Relaxed point defects in Zr2N2Se (Immm)

Each is one defect in a periodic cell, named by the atoms that it adds and removes. Nearby atoms may have rearranged, and its site needn't be the most stable one. Unless it was free, the lattice is the bulk crystal's, which may come from another functional.

One N vacancy (N23Se12Zr24, charge +3), relaxed in r2SCAN:
59
Lattice="7.2503 -8.2467 0 9.0629 2.0617 -6.0161 9.0629 2.0617 6.0161" pbc="T T T"
Zr 16.08 -6.161 -4.075
Zr 12.609 -6.19 -3.897
Zr 9.05 -2.08 -3.918
Zr 12.704 -2.09 -3.907
Zr 16.294 -2.025 -3.911
N 12.666 -4.101 -3.282
N 16.412 -4.233 -3.245
N 12.586 0.119 -3.242
N 9.199 0.169 -3.246
N 14.449 -6.163 -2.796
N 14.499 -2.057 -2.755
N 7.294 -2.005 -2.759
N 14.548 2.051 -2.791
N 10.853 -6.184 -2.716
N 10.872 -2.081 -2.684
N 18.129 -2.034 -2.685
Zr 10.858 -4.161 -2.086
Zr 14.491 -4.136 -2.111
Zr 7.278 0.037 -2.137
Zr 14.509 0.022 -2.107
Zr 18.115 -3.895 -2.044
Zr 10.884 -0.22 -2.038
Se 12.696 -4.192 -0.003
Se 16.291 -4.165 0.01
Se 23.485 -4.192 -0.045
Se 5.437 -4.146 0.014
Se 9.046 -4.111 0.011
Se 19.935 -4.145 0.003
Se 5.515 -0.05 -0.042
Se 16.306 0.012 0.001
Se 19.954 -0.003 0.012
Se 9.063 0.058 0.005
Se 12.713 0.056 0.014
Se 1.807 -0.01 0.07
Zr 3.855 -0.019 1.946
Zr 10.885 -4.096 2.096
Zr 14.505 -4.129 2.134
Zr 18.107 -4.123 2.121
Zr 7.327 0.013 2.122
Zr 10.893 0.009 2.122
Zr 14.497 0.016 2.137
N 7.268 -2.076 2.74
N 10.869 -2.078 2.713
N 18.129 -2.034 2.714
N 10.742 -6.339 2.766
N 14.51 -6.182 2.758
N 14.501 -2.055 2.758
N 10.874 2.067 2.755
N 14.488 2.07 2.764
N 12.642 -4.166 3.255
N 16.319 -4.106 3.297
N 9.083 0.007 3.301
N 12.679 -0.007 3.297
Zr 12.654 -6.205 3.877
Zr 16.328 -6.165 3.911
Zr 12.682 -2.063 3.894
Zr 9.077 -2.013 3.93
Zr 16.313 -2.048 3.894
Zr 12.668 2.054 3.918

One N vacancy (N23Se12Zr24, charge +1), loosely relaxed in r2SCAN:
59
Lattice="7.2503 -8.2467 0 9.0629 2.0617 -6.0161 9.0629 2.0617 6.0161" pbc="T T T"
Zr 16.249 -6.178 -3.954
Zr 12.753 2.056 -3.952
Zr 12.658 -6.187 -3.894
Zr 9.055 -2.053 -3.894
Zr 12.692 -2.059 -3.895
Zr 16.305 -2.065 -3.893
N 16.349 -4.163 -3.263
N 12.676 -4.11 -3.278
N 12.651 0.043 -3.262
N 9.105 0.063 -3.266
N 14.487 -6.175 -2.766
N 14.513 2.053 -2.764
N 10.865 -6.182 -2.722
N 14.499 -2.062 -2.74
N 18.129 -2.08 -2.699
N 7.26 -2.04 -2.739
N 10.873 -2.043 -2.702
Zr 10.867 -4.133 -2.115
Zr 14.492 -4.131 -2.116
Zr 18.122 -4.048 -2.106
Zr 10.877 -0.076 -2.103
Zr 7.252 0.019 -2.128
Zr 14.507 0.011 -2.117
Se 16.324 -4.163 0.002
Se 5.439 -4.13 0.01
Se 9.061 -4.117 0.009
Se 12.678 -4.137 0.003
Se 19.927 -4.114 -0.001
Se 23.547 -4.133 -0.007
Se 1.821 -0.001 0.012
Se 5.438 -0.005 -0.008
Se 9.067 0.05 -0.002
Se 16.32 -0.005 0.004
Se 19.932 0.037 0.008
Se 12.687 0.053 0.003
Zr 10.88 -4.131 2.121
Zr 14.507 -4.131 2.127
Zr 18.119 -4.123 2.125
Zr 7.278 0.001 2.122
Zr 10.88 -0.002 2.124
Zr 14.497 0.003 2.129
N 10.83 -6.246 2.745
N 14.503 -6.187 2.74
N 7.262 -2.074 2.739
N 10.87 -2.078 2.725
N 14.5 -2.061 2.745
N 18.128 -2.043 2.729
N 10.874 2.063 2.728
N 14.495 2.066 2.739
N 12.674 -4.144 3.275
N 16.316 -4.117 3.289
N 9.07 -0.003 3.289
N 12.681 -0.007 3.288
Zr 12.681 -6.199 3.886
Zr 16.325 -6.181 3.9
Zr 9.068 -2.051 3.901
Zr 12.683 -2.067 3.895
Zr 16.314 -2.054 3.893
Zr 12.675 2.059 3.898

One N vacancy (N23Se12Zr24, charge +2, atomic moments summing to 0.5 μB), loosely relaxed in r2SCAN:
59
Lattice="7.2503 -8.2467 0 9.0629 2.0617 -6.0161 9.0629 2.0617 6.0161" pbc="T T T"
Zr 16.179 -6.175 -4.001
Zr 12.636 -6.188 -3.89
Zr 9.047 -2.067 -3.906
Zr 12.699 -2.076 -3.903
Zr 16.298 -2.045 -3.903
N 16.372 -4.184 -3.263
N 12.673 -4.107 -3.278
N 9.141 0.092 -3.262
N 12.626 0.066 -3.26
N 14.477 -6.171 -2.781
N 14.522 2.054 -2.777
N 10.858 -6.182 -2.718
N 10.873 -2.055 -2.692
N 14.498 -2.06 -2.748
N 18.129 -2.065 -2.692
N 7.273 -2.028 -2.746
Zr 10.863 -4.143 -2.104
Zr 14.494 -4.13 -2.115
Zr 18.115 -3.977 -2.083
Zr 10.882 -0.141 -2.079
Zr 7.264 0.021 -2.134
Zr 14.506 0.012 -2.114
Se 5.439 -4.156 0.01
Se 12.689 -4.178 -0.002
Se 23.531 -4.172 -0.016
Se 9.059 -4.101 0.012
Se 16.308 -4.149 0.008
Se 19.932 -4.121 0.003
Se 5.461 -0.06 -0.013
Se 1.817 0.017 0.03
Se 16.314 0.001 0
Se 19.941 0.023 0.01
Se 9.061 0.072 0.003
Se 12.695 0.056 0.009
Zr 3.758 -0.01 2.02
Zr 10.888 -4.113 2.109
Zr 14.505 -4.129 2.13
Zr 18.112 -4.12 2.126
Zr 7.299 0.006 2.128
Zr 10.888 0.003 2.125
Zr 14.498 0.008 2.132
N 10.796 -6.271 2.75
N 7.263 -2.074 2.741
N 10.871 -2.077 2.72
N 14.5 -2.058 2.75
N 18.128 -2.039 2.724
N 10.873 2.065 2.737
N 14.507 -6.184 2.751
N 14.491 2.068 2.754
N 12.663 -4.149 3.269
N 16.315 -4.114 3.294
N 9.077 0 3.296
N 12.683 -0.005 3.293
Zr 12.666 -6.195 3.881
Zr 16.33 -6.174 3.903
Zr 12.683 -2.063 3.894
Zr 16.313 -2.053 3.894
Zr 9.073 -2.036 3.911
Zr 12.668 2.057 3.904

One Se vacancy (N24Se11Zr24, charge +1, atomic moments summing to 0.3 μB), loosely relaxed in r2SCAN:
59
Lattice="7.2503 -8.2467 0 9.0629 2.0617 -6.0161 9.0629 2.0617 6.0161" pbc="T T T"
Zr 12.691 -6.211 -3.9
Zr 16.314 -6.175 -3.878
Zr 9.064 -2.057 -3.897
Zr 16.312 -2.074 -3.875
Zr 12.684 -2.046 -3.913
Zr 12.694 2.04 -3.912
N 12.691 -4.125 -3.3
N 9.061 0.005 -3.277
N 12.689 0.001 -3.293
N 16.312 -4.125 -3.188
N 10.871 -6.183 -2.726
N 14.476 -6.188 -2.748
N 7.251 -2.067 -2.748
N 10.884 -2.055 -2.738
N 14.49 -2.063 -2.748
N 18.149 -2.061 -2.747
N 10.885 2.06 -2.75
N 14.493 2.053 -2.736
Zr 10.869 -4.098 -2.128
Zr 14.44 -4.123 -2.146
Zr 18.185 -4.124 -2.146
Zr 7.247 -0.005 -2.128
Zr 10.877 0.013 -2.125
Zr 14.498 -0.011 -2.124
Se 5.47 -4.265 -0.005
Se 12.791 -4.158 -0.005
Se 23.509 -4.223 -0.008
Se 19.826 -4.092 -0.005
Se 9.112 -4.016 -0.004
Se 16.31 -0.305 -0.004
Se 5.421 -0.134 -0.006
Se 12.689 0.002 -0.004
Se 1.79 0.139 -0.006
Se 19.943 0.128 -0.007
Se 9.07 0.3 -0.005
Zr 10.87 -4.104 2.116
Zr 14.439 -4.123 2.135
Zr 18.184 -4.125 2.136
Zr 7.246 -0.006 2.119
Zr 10.878 0.01 2.115
Zr 14.5 -0.014 2.115
N 10.87 -6.183 2.715
N 14.475 -6.186 2.737
N 7.251 -2.067 2.738
N 10.882 -2.053 2.727
N 14.49 -2.061 2.739
N 18.149 -2.059 2.736
N 10.884 2.062 2.739
N 14.491 2.054 2.727
N 16.312 -4.123 3.178
N 12.691 -4.126 3.29
N 9.06 0.005 3.267
N 12.687 -0.001 3.284
Zr 12.69 -6.205 3.889
Zr 16.313 -6.174 3.867
Zr 9.064 -2.055 3.886
Zr 16.311 -2.073 3.866
Zr 12.682 -2.041 3.904
Zr 12.691 2.046 3.902

One Zr vacancy (N24Se12Zr23, charge -4), loosely relaxed in r2SCAN:
59
Lattice="7.2503 -8.2467 0 9.0629 2.0617 -6.0161 9.0629 2.0617 6.0161" pbc="T T T"
Zr 12.779 -6.204 -3.879
Zr 12.689 -2.064 -3.882
Zr 16.304 -2.089 -3.868
Zr 9.074 -2.034 -3.868
Zr 12.607 2.077 -3.878
N 12.687 -4.12 -3.333
N 12.688 -0.001 -3.332
N 16.311 -4.014 -3.222
N 9.066 -0.108 -3.221
N 10.884 -6.201 -2.747
N 7.231 -2.109 -2.74
N 10.905 -2.092 -2.737
N 14.473 -2.031 -2.737
N 18.145 -2.013 -2.74
N 14.493 2.076 -2.745
N 14.3 -6.192 -2.545
N 11.08 2.069 -2.547
Zr 14.569 -4.193 -2.177
Zr 18.072 -4.183 -2.172
Zr 10.918 -4.126 -2.16
Zr 14.456 0.009 -2.158
Zr 7.302 0.061 -2.173
Zr 10.804 0.077 -2.177
Se 5.435 -4.126 -0.018
Se 9.06 -4.102 -0.008
Se 12.671 -4.062 0
Se 16.288 -4.144 0.02
Se 23.528 -4.138 -0.043
Se 19.887 -4.037 -0.011
Se 5.493 -0.075 -0.009
Se 1.849 0.017 -0.042
Se 9.085 -0.003 0.022
Se 12.708 -0.047 -0.001
Se 16.32 -0.028 -0.007
Se 19.942 0.01 -0.016
Zr 10.858 -4.132 2.127
Zr 14.502 -4.136 2.129
Zr 18.155 -4.128 2.129
Zr 7.225 0.002 2.131
Zr 10.876 0.007 2.128
Zr 14.521 0.006 2.127
N 10.869 -6.15 2.684
N 14.495 -6.183 2.725
N 14.494 -2.084 2.73
N 18.131 -2.086 2.744
N 7.247 -2.035 2.748
N 10.883 -2.038 2.731
N 14.509 2.031 2.681
N 10.882 2.061 2.726
N 12.682 -4.118 3.278
N 16.308 -4.14 3.283
N 9.068 0.017 3.285
N 12.695 -0.005 3.277
Zr 12.695 -6.184 3.894
Zr 9.053 -2.058 3.881
Zr 12.688 -2.059 3.874
Zr 16.322 -2.064 3.878
Zr 9.062 2.062 3.937
Zr 12.68 2.068 3.894

One interstitial N atom (N25Se12Zr24, charge +1), loosely relaxed in r2SCAN:
61
Lattice="7.2503 -8.2467 0 9.0629 2.0617 -6.0161 9.0629 2.0617 6.0161" pbc="T T T"
Zr 12.64 -6.165 -3.882
Zr 12.706 -2.011 -3.876
Zr 16.29 -1.999 -3.887
Zr 12.677 2.085 -3.911
Zr 16.355 -6.174 -3.839
Zr 9.112 -2.012 -3.848
N 12.679 -4.085 -3.289
N 16.31 -4.079 -3.291
N 9.076 0.028 -3.234
N 12.681 0.056 -3.245
N 14.49 -6.147 -2.786
N 7.237 -1.996 -2.784
N 18.127 -2.015 -2.767
N 14.465 2.116 -2.794
N 10.862 -6.152 -2.727
N 10.887 -2.026 -2.712
N 14.49 -2.011 -2.732
N 10.859 2.103 -2.711
Zr 10.876 -4.079 -2.105
Zr 14.488 -4.087 -2.143
Zr 18.112 -4.049 -2.142
Zr 7.241 0.041 -2.118
Zr 10.888 0.037 -2.082
Zr 14.498 0.107 -2.053
Se 5.417 -4.442 -0.004
Se 12.708 -4.325 -0.007
Se 9.046 -3.9 -0.005
Se 16.343 -3.882 -0.005
Se 19.956 -3.899 -0.006
Se 16.379 -0.529 -0.003
Se 12.62 -0.396 -0.004
Se 5.383 -0.172 -0.005
Se 1.666 0.202 -0.006
Se 19.898 0.247 -0.004
Se 9.013 0.268 -0.005
N 15.315 1.131 -0.007
Se 16.15 2.963 -0.001
Zr 14.496 0.108 2.042
Zr 10.88 -4.084 2.092
Zr 14.487 -4.084 2.133
Zr 18.111 -4.054 2.131
Zr 7.24 0.043 2.11
Zr 10.887 0.034 2.073
N 10.863 -6.149 2.717
N 10.885 -2.025 2.704
N 14.491 -2.011 2.728
N 10.857 2.103 2.7
N 14.494 -6.145 2.78
N 7.235 -1.994 2.774
N 18.13 -2.013 2.755
N 14.465 2.112 2.783
N 9.074 0.028 3.229
N 12.679 0.052 3.234
N 12.677 -4.086 3.275
N 16.314 -4.078 3.278
Zr 16.352 -6.175 3.832
Zr 9.114 -2.011 3.838
Zr 12.638 -6.163 3.872
Zr 12.705 -2.007 3.868
Zr 16.29 -1.999 3.878
Zr 12.675 2.091 3.899

One interstitial N atom (N25Se12Zr24, charge +3), loosely relaxed in r2SCAN:
61
Lattice="7.2503 -8.2467 0 9.0629 2.0617 -6.0161 9.0629 2.0617 6.0161" pbc="T T T"
Zr 16.146 -6.186 -4.03
Zr 12.715 -2.119 -3.985
Zr 16.284 -2.001 -3.987
Zr 12.668 -6.212 -3.928
N 16.396 -4.167 -3.29
N 12.708 -4.136 -3.333
N 12.6 0.046 -3.294
N 9.165 0.062 -3.285
N 10.872 -6.206 -2.787
N 14.503 -6.184 -2.785
N 10.877 -2.175 -2.812
N 14.497 -2.06 -2.82
N 7.286 -2.041 -2.796
N 18.12 -1.942 -2.811
N 14.492 2.07 -2.778
Zr 10.871 -4.196 -2.15
Zr 14.507 -4.115 -2.16
Zr 7.286 -0.011 -2.157
Zr 14.493 -0.002 -2.164
Zr 18.112 -3.782 -2.104
Zr 10.883 -0.336 -2.102
N 10.907 2.066 -2.104
N 10.91 2.072 -0.947
Se 12.712 -4.205 -0.055
Se 9.06 -4.086 -0.06
Se 16.282 0 -0.052
Se 19.946 0.056 -0.053
Se 23.536 -4.277 -0.029
Se 5.432 -4.215 -0.046
Se 16.297 -3.957 -0.027
Se 19.961 -3.901 -0.025
Se 12.711 -0.155 -0.025
Se 9.044 -0.132 -0.031
Se 1.807 0.042 0.039
Se 5.452 -0.017 -0.03
Zr 10.898 -4.062 2.032
Zr 18.096 -0.052 2.028
Zr 3.787 0.001 1.993
Zr 14.495 -4.122 2.097
Zr 18.112 -4.13 2.077
Zr 7.268 0.032 2.091
Zr 10.889 0.014 2.078
Zr 14.507 0.003 2.101
N 10.779 -6.237 2.732
N 14.487 -6.17 2.733
N 14.5 -2.055 2.715
N 18.12 -2.069 2.669
N 7.225 -2.044 2.686
N 10.877 -2.046 2.674
N 10.871 2.064 2.71
N 14.512 2.057 2.738
N 12.65 -4.131 3.216
N 16.315 -4.121 3.245
N 9.062 0.025 3.231
N 12.683 0.004 3.246
Zr 12.647 -6.156 3.856
Zr 16.319 -6.166 3.877
Zr 16.317 -2.069 3.851
Zr 9.06 -1.98 3.866
Zr 12.678 -2.046 3.852
Zr 12.675 2.051 3.878

One interstitial N atom (N25Se12Zr24, charge -1), loosely relaxed in r2SCAN:
61
Lattice="7.2503 -8.2467 0 9.0629 2.0617 -6.0161 9.0629 2.0617 6.0161" pbc="T T T"
Zr 12.685 -6.17 -3.907
Zr 16.306 -6.176 -3.881
Zr 12.687 -2.026 -3.869
Zr 16.285 -2.028 -3.877
Zr 12.682 2.054 -3.874
Zr 9.093 -2.047 -3.839
N 12.683 -4.103 -3.279
N 16.299 -4.105 -3.281
N 9.06 0.027 -3.226
N 12.657 0.027 -3.243
N 7.242 -2.047 -2.788
N 18.131 -2.047 -2.763
N 10.868 -6.17 -2.743
N 14.484 -6.173 -2.747
N 10.89 -2.052 -2.709
N 14.491 -2.048 -2.72
N 10.857 2.092 -2.722
N 14.481 2.088 -2.729
Zr 10.883 -4.119 -2.113
Zr 14.49 -4.105 -2.122
Zr 18.116 -4.092 -2.135
Zr 7.229 0.013 -2.134
Zr 10.868 0.024 -2.082
Zr 14.484 0.035 -2.014
Se 12.701 -4.446 -0.005
Se 19.908 -4.277 -0.001
Se 5.451 -4.07 -0.006
Se 9.061 -3.985 -0.005
Se 16.308 -3.751 -0.007
Se 23.531 -3.827 -0.004
Se 12.41 -0.618 -0.006
Se 5.395 -0.135 -0.004
Se 1.784 -0.024 -0.005
Se 19.982 0 -0.008
Se 8.956 0.345 -0.005
N 15.003 0.312 -0.004
Se 16.829 0.784 -0.005
Zr 14.488 0.031 2.006
Zr 10.886 -4.123 2.1
Zr 14.49 -4.108 2.113
Zr 18.118 -4.1 2.126
Zr 7.229 0.012 2.127
Zr 10.867 0.019 2.071
N 10.868 -6.167 2.735
N 14.483 -6.172 2.739
N 10.888 -2.051 2.702
N 14.494 -2.049 2.709
N 10.86 2.09 2.713
N 14.482 2.088 2.72
N 7.239 -2.045 2.781
N 18.133 -2.047 2.751
N 9.06 0.026 3.214
N 12.658 0.025 3.229
N 12.684 -4.104 3.269
N 16.301 -4.108 3.269
Zr 9.092 -2.044 3.83
Zr 12.682 -6.169 3.899
Zr 16.304 -6.173 3.873
Zr 12.686 -2.023 3.856
Zr 16.285 -2.028 3.868
Zr 12.683 2.058 3.866

One interstitial N atom (N25Se12Zr24, charge -3), loosely relaxed in r2SCAN:
61
Lattice="7.2503 -8.2467 0 9.0629 2.0617 -6.0161 9.0629 2.0617 6.0161" pbc="T T T"
Zr 12.687 -6.154 -3.973
Zr 12.603 2.075 -3.997
Zr 16.273 -6.15 -3.885
Zr 9.075 -2.067 -3.891
Zr 12.746 -1.979 -3.791
Zr 16.278 -1.992 -3.78
N 12.689 -4.1 -3.273
N 9.054 0.002 -3.337
N 16.285 -4.093 -3.243
N 12.653 0.077 -3.218
N 10.898 -6.18 -2.764
N 14.469 -6.181 -2.767
N 7.235 -2.064 -2.78
N 10.878 -2.058 -2.706
N 18.13 -2.068 -2.689
N 10.81 2.072 -2.722
N 14.5 -2.039 -2.639
Zr 7.212 0.002 -2.206
Zr 10.883 -4.113 -2.11
Zr 14.491 -4.088 -2.101
Zr 18.111 -4.128 -2.077
Zr 10.868 0.029 -2.13
Zr 21.749 -4.601 -1.883
Zr 14.506 0.419 -1.927
N 14.504 2.027 -0.713
Se 5.441 -0.03 -0.162
Se 16.258 -4.333 0.049
Se 9.072 -4.104 0.044
Se 19.831 -3.624 0.046
Se 23.653 -3.649 0.023
Se 12.582 -0.525 0.011
Se 16.446 -0.52 0.04
Se 1.814 0.026 -0.045
Se 9.057 0.018 -0.046
Se 19.996 0.234 0.042
Se 12.67 -4.343 0.058
Se 5.465 -3.973 0.052
Zr 7.345 -0.011 2.022
Zr 14.513 -0.025 2.015
Zr 18.124 -4.119 2.132
Zr 10.92 -0.037 2.119
Zr 10.934 -4.2 2.245
Zr 14.447 -4.212 2.231
N 14.505 2.066 2.621
N 14.513 -2.071 2.734
N 5.44 -0.008 2.733
N 10.887 2.062 2.682
N 10.838 -6.255 2.837
N 14.539 -6.264 2.811
N 10.9 -2.088 2.772
N 18.132 -2.06 2.793
N 7.3 -1.997 2.817
N 12.721 0.001 3.223
N 16.318 -4.127 3.317
N 9.132 -0.014 3.295
N 12.7 -4.121 3.369
Zr 12.733 2.06 3.808
Zr 9.086 -2.054 3.932
Zr 12.708 -2.081 3.904
Zr 16.305 -2.061 3.899
Zr 9.073 2.036 3.89

One interstitial N atom (N25Se12Zr24, charge +2, atomic moments summing to 0.7 μB), loosely relaxed in r2SCAN:
61
Lattice="7.2503 -8.2467 0 9.0629 2.0617 -6.0161 9.0629 2.0617 6.0161" pbc="T T T"
Zr 16.151 -6.179 -4.011
Zr 9.044 -2.089 -3.957
Zr 12.704 -2.098 -3.953
Zr 16.298 -2.024 -3.957
Zr 12.656 -6.197 -3.918
N 12.694 -4.125 -3.311
N 16.358 -4.149 -3.296
N 12.642 0.034 -3.299
N 9.121 0.052 -3.295
N 10.864 -6.194 -2.774
N 14.495 -6.18 -2.78
N 10.876 -2.125 -2.774
N 14.499 -2.06 -2.795
N 7.277 -2.046 -2.776
N 18.126 -1.991 -2.776
N 14.503 2.065 -2.772
N 10.885 2.069 -2.416
Zr 7.273 -0.01 -2.157
Zr 10.866 -4.165 -2.144
Zr 14.498 -4.11 -2.149
Zr 18.113 -3.891 -2.103
Zr 10.885 -0.221 -2.105
Zr 14.503 -0.008 -2.15
N 10.89 2.062 -1.209
Se 12.69 -4.258 -0.038
Se 5.433 -4.205 -0.03
Se 23.549 -4.243 -0.027
Se 9.064 -4.118 -0.036
Se 16.28 -3.904 -0.018
Se 19.972 -3.869 -0.02
Se 9.018 -0.174 -0.018
Se 12.724 -0.227 -0.017
Se 1.819 0.047 0.028
Se 5.439 -0.037 -0.026
Se 16.304 0.043 -0.035
Se 19.947 0.087 -0.035
Zr 3.786 -0.003 2.015
Zr 10.894 -4.088 2.061
Zr 14.501 -4.119 2.102
Zr 18.114 -4.118 2.077
Zr 7.28 0.018 2.101
Zr 10.889 0.002 2.078
Zr 14.502 -0.002 2.105
N 10.82 -6.221 2.725
N 14.497 -6.173 2.729
N 7.241 -2.054 2.703
N 10.878 -2.056 2.688
N 14.501 -2.056 2.731
N 18.12 -2.057 2.685
N 10.872 2.065 2.692
N 14.501 2.061 2.729
N 12.662 -4.128 3.236
N 9.07 0.014 3.241
N 16.319 -4.12 3.252
N 12.682 0.002 3.252
Zr 12.659 -6.159 3.861
Zr 16.326 -6.169 3.87
Zr 16.318 -2.064 3.865
Zr 9.068 -2.009 3.873
Zr 12.678 -2.05 3.865
Zr 12.67 2.056 3.868

One interstitial N atom (N25Se12Zr24, charge -2, atomic moments summing to 0.7 μB), loosely relaxed in r2SCAN:
61
Lattice="7.2503 -8.2467 0 9.0629 2.0617 -6.0161 9.0629 2.0617 6.0161" pbc="T T T"
Zr 12.601 2.069 -3.983
Zr 16.276 -6.158 -3.875
Zr 12.69 -6.135 -3.925
Zr 9.065 -2.07 -3.874
Zr 12.726 -2.007 -3.808
Zr 16.289 -2.017 -3.802
N 9.056 0.001 -3.312
N 12.689 -4.095 -3.247
N 16.293 -4.098 -3.235
N 12.657 0.054 -3.238
N 10.895 -6.176 -2.737
N 14.478 -6.176 -2.74
N 7.239 -2.077 -2.742
N 10.875 -2.056 -2.696
N 18.127 -2.064 -2.68
N 14.502 -2.037 -2.651
N 10.826 2.072 -2.718
Zr 7.209 0 -2.189
Zr 10.878 -4.109 -2.09
Zr 14.497 -4.088 -2.082
Zr 18.113 -4.124 -2.076
Zr 10.866 0.023 -2.119
Zr 21.749 -4.403 -2.038
Zr 14.5 0.272 -2.042
N 14.464 2.057 -0.997
Se 5.446 -0.04 -0.138
Se 23.624 -3.768 0.036
Se 12.633 -0.425 0.034
Se 1.806 0.024 -0.035
Se 9.072 0.021 -0.033
Se 19.971 0.169 0.049
Se 12.673 -4.284 0.054
Se 16.284 -4.272 0.05
Se 9.079 -4.104 0.052
Se 5.449 -4.03 0.056
Se 19.869 -3.713 0.057
Se 16.393 -0.381 0.05
Zr 7.351 -0.011 2.031
Zr 18.136 -4.118 2.14
Zr 14.51 -0.059 2.085
Zr 10.924 -0.032 2.134
Zr 10.911 -4.173 2.218
Zr 14.471 -4.185 2.209
N 14.506 2.06 2.614
N 5.445 0.003 2.748
N 10.894 2.059 2.702
N 10.838 -6.23 2.798
N 14.54 -6.239 2.78
N 10.898 -2.088 2.783
N 14.51 -2.09 2.773
N 18.131 -2.062 2.797
N 7.292 -2.016 2.794
N 16.325 -4.13 3.321
N 9.12 -0.013 3.299
N 12.716 -0.016 3.267
N 12.695 -4.147 3.361
Zr 12.738 2.059 3.827
Zr 9.081 -2.055 3.936
Zr 12.696 -2.097 3.933
Zr 16.317 -2.073 3.93
Zr 9.08 2.043 3.893

One interstitial Se atom (N24Se13Zr24, charge -2), loosely relaxed in r2SCAN:
61
Lattice="7.2503 -8.2467 0 9.0629 2.0617 -6.0161 9.0629 2.0617 6.0161" pbc="T T T"
Zr 16.313 -6.17 -3.9
Zr 9.068 -2.078 -3.933
Zr 12.71 -2.049 -3.876
Zr 16.295 -2.043 -3.859
Zr 12.679 2.063 -3.912
N 12.699 -4.135 -3.328
N 16.313 -4.109 -3.262
N 9.073 -0.007 -3.322
N 12.701 0.023 -3.226
N 14.501 2.062 -2.907
N 10.889 -6.209 -2.806
N 14.496 -6.213 -2.799
N 10.883 -2.081 -2.766
N 18.127 -2.065 -2.773
N 7.244 -2.047 -2.809
N 14.495 -2.055 -2.696
N 10.872 2.063 -2.703
Zr 10.899 -4.146 -2.163
Zr 14.487 -4.142 -2.154
Zr 18.127 -4.113 -2.092
Zr 7.264 -0.006 -2.112
Zr 10.881 -0.019 -2.125
Zr 21.752 -4.209 -2.019
Zr 14.5 0.088 -2.019
Se 16.28 -4.474 -0.009
Se 12.695 -4.378 -0.009
Se 9.055 -4.124 -0.003
Se 5.45 -3.876 -0.003
Se 19.793 -3.375 -0.005
Se 23.721 -3.416 -0.004
Se 12.538 -0.712 -0.01
Se 16.466 -0.749 -0.002
Se 1.82 0.021 -0.003
Se 5.434 -0.001 -0.004
Se 9.063 -0.021 -0.002
Se 19.976 0.348 -0.003
Se 14.5 2.061 -0.005
Zr 21.76 -4.215 2.011
Zr 14.505 0.083 2.006
Zr 14.488 -4.145 2.141
Zr 18.13 -4.115 2.081
Zr 7.263 -0.006 2.108
Zr 10.887 -0.02 2.117
Zr 10.9 -4.147 2.152
N 14.494 -2.051 2.696
N 10.873 2.065 2.693
N 10.886 -6.204 2.799
N 14.5 -6.208 2.792
N 10.881 -2.082 2.761
N 18.131 -2.064 2.764
N 7.242 -2.042 2.795
N 14.506 2.057 2.898
N 16.316 -4.107 3.246
N 12.698 0.02 3.216
N 12.703 -4.136 3.31
N 9.073 -0.007 3.312
Zr 16.312 -6.169 3.89
Zr 9.065 -2.074 3.922
Zr 12.709 -2.043 3.866
Zr 16.295 -2.042 3.854
Zr 12.68 2.064 3.9

One interstitial Se atom (N24Se13Zr24, charge -1, atomic moments summing to 0.7 μB), relaxed in r2SCAN:
61
Lattice="7.2503 -8.2467 0 9.0629 2.0617 -6.0161 9.0629 2.0617 6.0161" pbc="T T T"
Zr 12.688 -6.255 -3.947
Zr 16.317 -6.179 -3.888
Zr 9.076 -2.077 -3.915
Zr 12.707 -2.054 -3.882
Zr 16.305 -2.05 -3.878
Zr 12.679 2.061 -3.926
N 12.694 -4.133 -3.313
N 16.308 -4.112 -3.275
N 9.072 -0.008 -3.313
N 12.696 0.019 -3.253
N 14.502 2.063 -2.906
N 10.88 -6.205 -2.775
N 14.499 -6.208 -2.772
N 7.257 -2.052 -2.776
N 10.888 -2.077 -2.75
N 18.127 -2.064 -2.767
N 14.502 -2.055 -2.714
N 10.873 2.065 -2.713
Zr 10.891 -4.138 -2.148
Zr 14.488 -4.135 -2.144
Zr 18.121 -4.112 -2.11
Zr 7.267 -0.004 -2.099
Zr 10.878 -0.01 -2.138
Zr 14.508 0.066 -2.078
Se 16.285 -4.393 -0.007
Se 12.679 -4.252 -0.006
Se 9.073 -4.123 -0.004
Se 5.447 -4.002 -0.003
Se 23.674 -3.564 -0.003
Se 19.816 -3.47 -0.005
Se 16.442 -0.655 -0.003
Se 12.581 -0.562 -0.007
Se 1.808 -0.014 -0.006
Se 5.441 0 -0.003
Se 9.071 0.009 -0.005
Se 19.971 0.263 -0.003
Se 14.5 2.061 -0.004
Zr 10.891 -4.139 2.136
Zr 14.49 -4.14 2.132
Zr 18.123 -4.116 2.099
Zr 7.265 -0.004 2.092
Zr 10.88 -0.012 2.129
Zr 14.516 0.058 2.066
N 10.883 -2.076 2.748
N 14.499 -2.053 2.714
N 10.874 2.065 2.702
N 10.876 -6.199 2.767
N 14.501 -6.204 2.766
N 18.132 -2.064 2.758
N 7.253 -2.046 2.766
N 14.506 2.056 2.897
N 12.695 0.015 3.24
N 12.697 -4.136 3.293
N 16.312 -4.113 3.258
N 9.071 -0.007 3.304
Zr 12.68 -6.247 3.941
Zr 16.315 -6.177 3.877
Zr 9.073 -2.073 3.907
Zr 12.705 -2.049 3.874
Zr 16.306 -2.05 3.872
Zr 12.68 2.062 3.915
